Relaxed surfaces of Ba8Mn8O21 (C2)

Miller indices refer to the conventional cell with roughly a = 9.9 Å, b = 5.7 Å, c = 18.7 Å, beta = 100.1°. A slab's termination, or an adsorbate's site, needn't be the most stable one. Unless it was free, the lattice is the bulk crystal's, which may come from another functional.

A (001) slab (16 Ba, 16 Mn and 42 O atoms), relaxed in r2SCAN:
74
Lattice="5.6416 0 0 0 9.8385 0 0 0 34.1548" pbc="T T F"
Ba 0.062 0.004 7.881
O 4.572 2.238 8.096
O 1.505 7.738 8.132
Mn 5.486 3.115 9.354
Mn 2.656 8.061 9.41
O 4.303 8.935 9.67
O 1.352 4 9.907
Ba 0.031 6.416 10.019
Ba 2.874 1.684 10.124
O 0.169 1.52 10.39
O 4.304 4.132 10.42
O 2.986 6.52 10.446
O 1.551 9.163 10.458
Mn 2.69 4.79 11.197
Mn 5.525 9.679 11.25
O 5.544 8.054 12.342
O 4.15 0.681 12.376
O 2.757 3.152 12.41
O 1.327 5.622 12.388
Ba 0.01 3.213 12.669
Ba 2.805 8.11 12.731
Mn 2.919 1.615 13.499
Mn 0.083 6.534 13.475
O 2.821 0.143 14.741
O 1.597 2.26 14.717
O 5.633 5.07 14.719
O 4.413 7.19 14.708
Ba 2.778 4.817 14.832
O 4.149 2.322 14.941
O 1.319 7.253 14.926
Ba 5.602 9.748 14.855
Mn 2.819 1.563 16.024
Mn 5.635 6.486 16.007
O 4.168 5.664 17.032
O 1.345 0.745 17.05
O 4.168 0.713 17.123
O 2.73 3.189 17.078
Ba 5.607 3.189 17.077
O 1.345 5.633 17.105
Ba 2.783 8.108 17.077
O 5.55 8.108 17.078
Mn 2.819 4.815 18.131
Mn 5.635 9.731 18.148
O 4.149 4.055 19.214
O 1.318 8.963 19.229
Ba 2.777 1.561 19.323
Ba 5.602 6.468 19.3
O 5.632 1.308 19.436
O 1.597 4.118 19.438
O 2.821 6.234 19.414
O 4.413 9.026 19.447
Mn 2.919 4.762 20.656
Mn 0.083 9.682 20.68
Ba 2.805 8.106 21.424
Ba 0.009 3.164 21.485
O 2.756 3.225 21.745
O 1.327 0.756 21.767
O 4.15 5.697 21.779
O 5.544 8.162 21.813
Mn 5.525 6.537 22.905
Mn 2.69 1.588 22.958
O 4.304 2.246 23.735
O 1.551 7.053 23.696
O 2.986 9.696 23.71
O 0.17 4.858 23.765
Ba 2.874 4.693 24.031
Ba 0.031 9.799 24.136
O 1.352 2.378 24.248
O 4.303 7.281 24.486
Mn 2.656 8.155 24.744
Mn 5.486 3.262 24.801
O 1.505 8.477 26.023
O 4.572 4.139 26.059
Ba 0.061 6.373 26.275

A (001) slab (16 Ba, 16 Mn and 42 O atoms), relaxed in r2SCAN:
74
Lattice="5.6416 0 0 0 9.8385 0 0 0 34.2677" pbc="T T F"
Ba 2.991 4.808 7.872
O 3.645 7.164 8.028
O 4.361 2.758 8.184
Mn 2.912 8.026 9.384
Mn 5.497 3.149 9.477
O 1.483 4.035 9.712
Ba 2.89 1.488 10.083
Ba 0.021 6.618 10.146
O 4.251 8.988 10.093
O 1.495 9.004 10.298
O 4.366 4.295 10.431
O 0.222 1.599 10.531
O 2.804 6.462 10.476
Mn 2.66 4.755 11.295
Mn 5.623 9.712 11.271
O 2.762 3.089 12.38
O 0.013 8.059 12.439
O 4.241 0.688 12.482
O 1.311 5.55 12.47
Ba 2.858 8.129 12.719
Ba 5.637 3.183 12.793
Mn 2.939 1.597 13.53
Mn 0.114 6.524 13.557
O 1.615 2.259 14.75
O 2.833 0.139 14.784
O 5.638 5.061 14.807
O 4.43 7.188 14.762
Ba 2.789 4.821 14.908
Ba 5.62 9.732 14.894
O 4.154 2.33 14.99
O 1.342 7.233 14.996
Mn 2.827 1.562 16.065
Mn 0.005 6.483 16.08
O 1.353 0.748 17.09
O 2.734 3.189 17.134
Ba 5.614 3.189 17.134
O 4.172 5.668 17.101
Ba 2.798 8.108 17.134
O 5.563 8.108 17.134
O 4.172 0.711 17.167
O 1.353 5.631 17.178
Mn 2.827 4.817 18.204
Mn 0.005 9.734 18.189
O 4.154 4.048 19.278
O 1.342 8.984 19.273
Ba 2.789 1.557 19.36
Ba 5.62 6.485 19.375
O 5.638 1.317 19.461
O 1.615 4.119 19.519
O 2.833 6.239 19.484
O 4.43 9.028 19.506
Mn 2.939 4.781 20.738
Mn 0.114 9.693 20.711
Ba 5.637 3.195 21.475
Ba 2.858 8.088 21.55
O 1.311 0.828 21.798
O 4.241 5.69 21.786
O 0.013 8.158 21.829
O 2.762 3.289 21.889
Mn 2.659 1.624 22.973
Mn 5.623 6.505 22.997
O 0.222 4.78 23.737
O 4.366 2.083 23.837
O 2.801 9.756 23.794
O 1.496 7.213 23.969
Ba 0.02 9.599 24.123
Ba 2.889 4.89 24.186
O 4.251 7.229 24.175
O 1.482 2.345 24.556
Mn 5.497 3.23 24.791
Mn 2.911 8.19 24.885
O 4.36 3.62 26.084
O 3.645 9.052 26.24
Ba 2.99 1.57 26.396

A (11-2) slab (24 Ba, 24 Mn and 63 O atoms), relaxed in r2SCAN with the first 48 atoms held:
111
Lattice="5.6706 0 0 2.7259 20.0491 0 0 0 30.0495" pbc="T T F"
O 2.86 3.203 12.182
Ba 5.659 3.365 12.257
O 1.504 0.897 12.381
O 2.829 10.962 12.436
Ba 5.629 11.01 12.441
O 2.733 18.607 12.643
Ba 5.607 18.649 12.611
O 4.241 16.304 12.828
Ba 2.808 13.721 13.04
Mn 2.771 4.96 13.188
O 5.614 13.956 13.203
Mn 0.206 0.204 13.72
Mn 5.51 15.631 14.092
Ba 5.621 6.906 14.29
O 1.568 9.247 14.269
O 4.011 9.209 14.285
O 4.108 4.517 14.41
Mn 2.802 10.712 14.39
O 1.43 4.413 14.512
O 5.739 1.978 14.558
O 4.26 11.971 14.627
O 7.064 12.016 14.625
Ba 2.879 1.959 14.655
O 7.137 19.702 14.713
Mn 5.62 13.298 15.019
O 4.289 19.51 15.038
Ba 2.791 17.111 15.136
O 5.663 17.235 15.122
O 6.848 14.768 15.15
O 4.293 14.591 15.3
Mn 2.78 8.472 15.528
Mn 5.577 3.695 15.55
Mn 5.776 18.962 16.02
O 2.801 10.351 16.229
Ba 5.639 10.272 16.329
O 4.186 7.703 16.574
O 1.331 7.776 16.566
O 5.724 5.172 16.662
Ba 2.852 5.334 16.737
O 4.368 2.867 16.861
O 5.693 12.931 16.916
Ba 2.822 12.979 16.922
O 2.871 0.526 17.124
Ba 5.746 0.569 17.092
O 7.105 18.273 17.309
Ba 5.672 15.69 17.52
Mn 5.636 6.929 17.669
O 2.808 15.925 17.683
Ba 2.674 16.61 8.165
O 6.84 18.866 8.346
O 7.269 14.234 8.42
O 5.371 16.515 8.386
Ba 5.765 11.768 8.604
O 2.834 11.942 8.708
Mn 5.762 17.937 9.267
Mn 2.674 13.569 9.622
Ba 2.818 5.171 9.746
O 4.42 7.27 9.834
O 1.553 2.556 9.898
O 1.192 7.242 9.861
Ba 0.113 0.328 9.967
O 4.192 2.81 10.034
Mn 5.664 8.7 9.997
O 1.399 10.074 10.114
O 4.285 10.076 10.112
O 4.132 18.052 10.092
Mn 2.888 11.209 10.444
O 2.956 15.253 10.509
O 4.117 12.725 10.629
O 6.948 17.38 10.574
O 3.392 0.452 10.737
O 7.222 12.722 10.717
Ba 5.624 14.988 10.697
Mn 2.864 2.063 10.838
Mn 5.615 6.517 11.082
Mn 2.954 17.069 11.517
Ba 2.798 8.298 11.825
O 5.643 8.297 11.997
O 1.364 5.668 12.078
O 4.12 5.76 12.073
Mn 3.003 2.204 18.242
Ba 2.799 8.967 18.627
Mn 2.745 17.53 18.597
O 4.412 11.184 18.836
O 6.876 11.165 18.847
Mn 5.65 12.666 18.916
Ba 5.638 3.908 19.032
O 2.813 3.973 18.967
O 1.275 6.53 19.015
O 4.347 6.504 19.027
O 4.255 13.942 19.109
O 7.07 13.918 19.119
O 1.48 1.674 19.179
O 3.017 19.138 19.501
Ba 5.747 19.087 19.501
O 4.276 1.551 19.647
Mn 2.786 15.247 19.577
O 4.071 16.662 19.681
O 7.112 16.56 19.807
Mn 2.801 5.653 19.979
Mn 5.64 10.411 20.111
Mn 0.178 0.803 20.266
Ba 2.81 12.186 20.798
O 5.644 12.364 20.786
O 1.309 9.485 21.037
O 4.288 9.493 21.028
Ba 5.639 7.193 21.201
Ba 5.612 15.029 21.223
O 2.839 14.718 21.301
O 2.801 6.746 21.606
Mn 2.804 8.647 21.857

A (110) slab (24 Ba, 24 Mn and 63 O atoms, net moment 2 μB), relaxed in r2SCAN with the first 44 atoms held:
111
Lattice="5.6706 0 0 2.6681 18.4354 0 0 0 30.1783" pbc="T T F"
Ba 2.733 13.468 12.485
O 5.605 13.583 12.533
O 1.147 6.519 12.773
O 4.374 6.559 12.777
Mn 2.874 16.902 12.774
O 2.86 1.835 12.888
Ba 5.659 1.94 13.032
O 7.079 15.937 13.375
Mn 5.586 5.27 13.501
Mn 5.608 7.781 13.595
O 4.231 15.612 13.565
Ba 5.614 11.067 13.878
O 1.321 4.089 14.041
O 4.138 4.158 14.07
O 2.75 11.193 14.134
Mn 5.718 14.656 14.157
O 1.395 8.766 14.414
O 4.2 8.806 14.434
O 2.737 18.044 14.369
Ba 5.547 17.981 14.444
Mn 2.771 2.881 14.621
O 7.047 13.427 14.948
O 5.607 6.572 15.026
Ba 2.775 6.453 15.076
Mn 2.756 9.735 15.401
O 1.43 1.76 15.513
O 4.108 1.9 15.474
Mn 2.646 12.224 15.726
O 5.54 15.529 15.906
Ba 2.743 15.582 15.898
Mn 5.577 0.628 16.071
O 3.984 10.956 16.231
O 7.1 10.728 16.276
Ba 5.621 4.046 16.53
O 7.037 17.702 16.814
O 2.829 8.492 16.881
Ba 5.629 8.532 16.909
Ba 5.597 13.011 17.357
O 2.799 13.126 17.406
O 1.568 6.102 17.65
O 4.011 6.062 17.645
Mn 5.738 16.445 17.647
O 5.724 1.378 17.76
Ba 2.852 1.483 17.905
O 3.919 7.011 8.048
O 5.584 2.246 8.147
O 1.552 7.049 8.054
Ba 2.773 2.46 8.183
Mn 5.694 17.003 8.199
O 3.986 16.341 8.361
Mn 2.725 5.687 8.522
O 7.009 15.8 8.696
Mn 2.747 8.091 8.942
Ba 2.775 11.468 9.08
O 1.271 4.501 9.164
O 4.115 4.454 9.183
O 5.53 11.611 9.238
Mn 2.943 15.165 9.331
O 2.922 0.094 9.416
Mn 5.589 3.288 9.549
O 4.157 9.244 9.569
O 1.396 9.294 9.608
Ba 2.746 18.427 9.575
Ba 5.579 6.891 10.066
O 4.055 13.82 10.08
O 2.742 6.944 10.306
O 1.235 2.317 10.51
Mn 5.567 10.17 10.456
O 4.242 2.213 10.621
Mn 5.439 12.666 10.788
Ba 5.571 15.931 11.133
O 2.675 16.056 11.093
Mn 2.746 1.088 11.18
O 6.81 11.456 11.303
O 4.222 11.193 11.379
Ba 2.759 4.532 11.623
O 4.214 18.149 11.902
O 5.638 8.943 12.031
Ba 2.771 9.001 12.065
O 4.249 15.546 18.307
Mn 2.782 4.86 18.39
Mn 2.797 7.381 18.445
O 7.064 15.176 18.467
Ba 2.811 10.664 18.704
O 1.359 3.723 19.005
O 4.176 3.652 18.98
O 5.624 10.725 18.987
Mn 2.872 14.17 19.055
O 5.686 17.635 19.223
O 1.427 8.337 19.282
O 4.197 8.321 19.281
Mn 5.651 2.406 19.531
Ba 2.763 17.415 19.561
Ba 5.627 6.097 19.828
O 4.214 12.933 19.783
O 2.799 6.067 20.039
Mn 5.591 9.328 20.341
O 1.414 1.479 20.397
O 4.299 1.452 20.564
Mn 5.546 11.8 20.586
Mn 2.836 0.19 20.783
O 2.651 14.846 20.768
Ba 5.559 15.16 20.829
O 6.885 10.487 21.123
Ba 2.804 3.444 21.153
O 4.252 10.312 21.178
O 5.661 7.989 21.581
Ba 2.746 8.312 21.645
O 4.758 17.474 21.797
O 5.828 12.902 22.017
Ba 2.778 12.588 22.075

A (11-6) slab (32 Ba, 32 Mn and 84 O atoms, net moment 6.1 μB), relaxed in r2SCAN with the first 65 atoms held:
148
Lattice="5.6706 0 0 2.8416 33.1818 0 0 0 29.2479" pbc="T T F"
O 3.033 28.23 12.006
Mn 3.166 18.539 12.14
Ba 5.861 20.511 12.147
O 2.987 20.492 12.197
Mn 3.186 22.46 12.213
Mn 2.9 14.694 12.316
O 3.053 16.6 12.317
Ba 5.851 16.503 12.395
Mn 2.998 6.637 12.516
Ba 5.868 12.518 12.462
O 3.004 12.804 12.472
O 4.334 1.265 13.226
O 1.764 5.339 13.206
O 4.207 5.316 13.24
O 4.281 30.54 13.172
O 1.517 1.207 13.273
O 7.391 22.533 13.347
O 7.274 30.507 13.314
Ba 3.018 9.913 13.422
O 5.889 9.869 13.444
O 7.348 26.397 13.419
O 4.495 18.655 13.596
O 4.237 14.539 13.673
O 4.543 22.547 13.724
O 1.683 14.471 13.895
O 2.997 7.327 14.259
Ba 5.835 7.314 14.386
Mn 3.01 13.23 14.356
Ba 5.817 3.38 14.488
Mn 2.968 1.147 14.612
Mn 5.751 30.463 14.575
Mn 2.976 5.367 14.684
O 1.649 11.902 14.743
O 4.454 11.939 14.717
O 5.912 28.482 14.668
O 5.897 32.307 14.714
Ba 3.026 32.484 14.689
Mn 6.03 22.616 14.847
Ba 3.053 28.518 14.76
Ba 3.055 24.588 14.854
O 5.851 24.569 14.904
Mn 6.05 26.537 14.921
Mn 5.764 18.771 15.023
O 5.917 20.677 15.024
Ba 3.044 20.58 15.102
Mn 5.862 10.715 15.223
Ba 3.062 16.595 15.17
O 5.868 16.881 15.18
O 4.304 1.435 15.88
O 1.527 5.342 15.933
O 1.401 9.393 15.947
O 4.628 9.416 15.914
O 1.626 1.403 16.022
O 4.382 5.285 15.98
Ba 5.883 13.99 16.13
O 4.584 26.61 16.055
O 4.542 30.474 16.126
O 3.083 13.947 16.151
O 7.359 22.732 16.303
O 7.102 18.616 16.38
O 7.407 26.624 16.432
O 4.547 18.548 16.602
O 5.861 11.404 16.966
Ba 3.029 11.392 17.094
Mn 5.874 17.308 17.064
O 2.993 6.143 8.1
O 1.656 18.378 8.307
O 5.722 24.087 8.722
O 4.211 14.334 8.938
Mn 3 4.797 9.031
O 5.804 20.526 9.189
O 1.557 3.77 9.304
O 4.449 3.781 9.294
Ba 2.971 24.329 9.314
Ba 3.023 16.514 9.384
Ba 2.968 20.297 9.362
Mn 5.735 25.891 9.359
O 6.057 12.543 9.498
Mn 6.021 18.359 9.499
Mn 5.797 22.306 9.461
Mn 5.894 10.649 9.558
Mn 5.855 14.467 9.562
O 5.849 16.369 9.59
Mn 5.83 2.55 9.736
Ba 3.024 8.335 9.731
O 5.851 8.661 9.741
Ba 3.032 12.37 9.845
O 7.328 22.467 10.377
O 7.208 26.274 10.402
O 1.354 1.306 10.605
O 4.615 1.327 10.577
O 4.457 18.5 10.613
O 4.399 22.456 10.63
O 4.397 26.324 10.601
O 3.012 5.823 10.731
O 7.331 30.46 10.726
Ba 5.836 5.768 10.838
O 1.667 14.538 10.893
O 1.52 10.353 11.093
O 4.562 10.411 11.074
O 1.608 18.498 11.107
Mn 5.861 9.148 11.577
Ba 5.907 32.482 11.63
Ba 2.982 3.18 11.718
Mn 2.909 26.374 11.846
Ba 5.897 28.397 11.838
O 5.823 3.207 11.882
Mn 0.138 1.449 11.975
O 1.576 7.802 11.988
O 4.43 7.815 11.997
O 3.135 24.462 12.043
Mn 2.821 30.127 11.999
Ba 5.94 24.383 12.173
O 4.478 22.585 16.738
Mn 5.762 1.311 17.248
Mn 5.933 5.07 17.27
Ba 2.877 7.635 17.377
Mn 5.826 9.651 17.438
O 3.093 32.53 17.421
Ba 5.81 32.537 17.395
Ba 2.934 3.432 17.492
O 4.537 15.949 17.5
O 1.573 16.097 17.476
Mn 3.03 30.577 17.509
Mn 2.958 22.777 17.556
Mn 3.246 26.715 17.617
Ba 5.896 28.547 17.648
O 3.087 28.694 17.553
O 5.629 3.213 17.695
Ba 5.842 24.804 17.7
Ba 5.863 20.633 17.782
Mn 3.049 14.841 17.892
O 2.982 24.538 17.929
O 2.816 21.101 18.274
O 7.13 30.665 18.301
O 1.428 5.556 18.481
O 4.52 9.486 18.598
O 1.481 9.588 18.618
O 1.949 13.446 18.649
Ba 3.012 18.191 18.622
O 5.9 17.984 18.83
O 4.561 26.675 18.807
O 4.62 13.096 19.705
O 3.15 15.362 19.767
Ba 5.904 15.471 19.753
Mn 2.985 13.482 20.13
Ba 5.892 10.948 20.319
O 2.173 12.46 21.204

A (11-3) slab (24 Ba, 24 Mn and 63 O atoms), relaxed in r2SCAN with the first 56 atoms held:
111
Lattice="5.6706 0 0 -0.0805 22.4694 0 0 0 30.4089" pbc="T T F"
Mn 5.586 6.542 12.108
O 5.607 8.523 12.419
Ba 2.775 8.465 12.534
O 2.794 22.454 12.452
O 2.829 11.188 12.579
Ba 5.629 11.236 12.574
Ba 2.808 14.012 12.621
Ba -0.065 22.454 12.55
O 5.614 14.275 12.733
Mn 2.713 1.865 13.081
O 1.466 20.207 13.068
O 1.321 5.996 13.286
O 4.138 6.067 13.263
Mn 5.51 16.094 13.271
O 4.289 20.084 13.424
O 2.86 3.534 13.877
Ba -0.012 3.708 13.918
Ba 2.791 17.752 13.998
O -0.008 17.871 13.96
O 1.504 1.315 14.531
Mn 2.771 5.456 14.513
Mn 2.802 11.333 14.543
O 4.26 12.614 14.525
O 1.393 12.658 14.514
O 1.177 15.459 14.479
Mn 0.105 19.743 14.496
Mn -0.05 13.992 14.644
O 4.011 9.839 14.74
O 1.568 9.873 14.717
O 4.293 15.315 14.662
Ba 5.621 7.583 15.204
Ba 2.801 21.579 15.216
O -0.073 21.543 15.255
O 4.108 5.266 15.799
O 1.43 5.185 15.919
O 1.434 19.324 15.896
Mn 0.206 0.903 15.982
Mn 2.78 9.365 16.106
O 0.068 2.808 16.45
O 2.801 11.346 16.417
Ba 2.879 2.808 16.548
Ba -0.031 11.288 16.532
O 0.022 14.011 16.576
Ba 2.822 14.059 16.572
Ba 0.001 16.835 16.618
O 2.808 17.098 16.731
O 4.411 0.56 17.066
Mn 5.577 4.688 17.079
O 4.186 8.819 17.284
O 1.331 8.89 17.261
Mn 2.704 18.917 17.269
O 1.563 0.437 17.422
O 0.053 6.357 17.875
Ba 2.852 6.531 17.916
Ba -0.016 20.575 17.996
O 2.857 20.694 17.958
O 1.264 13.583 8.199
Ba 0.022 11.28 8.616
O 2.755 11.453 8.72
Mn 2.532 13.262 9.325
Ba 5.557 14.91 10.008
O 2.848 14.979 10.019
O 1.147 17.041 9.974
O 1.33 9.794 10.436
O 4.268 9.818 10.431
Mn 2.867 11.07 10.536
O 4.067 12.526 10.455
O 1.531 12.51 10.61
Mn -0.03 8.489 10.662
Mn 2.748 16.886 10.684
O 1.161 7.057 10.787
O 4.404 7.072 10.751
O 4.17 20.935 10.781
Ba -0.021 18.881 11.188
Ba 2.817 4.58 11.309
O 2.779 18.632 11.346
O 4.25 16.481 11.908
O 1.474 2.447 11.99
Mn 3.008 20.606 12.014
O 4.221 2.264 12.274
Mn 3.058 0.065 18.455
Mn -0.021 8.327 18.517
O 1.409 15.423 18.538
O 4.27 15.453 18.526
O 4.052 18.279 18.515
O 4.405 4.121 18.593
Mn -0.012 14.163 18.574
Mn 2.783 16.856 18.7
O 1.426 18.153 18.669
O 1.215 12.669 18.816
O 4.42 12.684 18.806
Ba 2.817 10.51 19.04
Ba 0.104 1.838 19.146
O 3.107 1.837 19.406
Mn 2.952 3.705 19.875
O 1.301 8.087 19.903
O 4.363 8.177 19.917
Mn -0.016 12.19 20.204
Ba 0.031 5.632 20.441
Ba -0.061 16.934 20.368
O 1.299 3.52 20.49
O 3.007 5.548 20.502
Ba 2.82 14.097 20.515
O -0.016 14.228 20.481
O 2.846 16.672 20.502
Mn 2.854 7.473 21.033
O 1.329 11.438 21.285
O 4.31 11.461 21.295
Ba -0.003 9.256 21.918
Mn 2.826 10.793 22.265
O 2.814 8.876 22.406
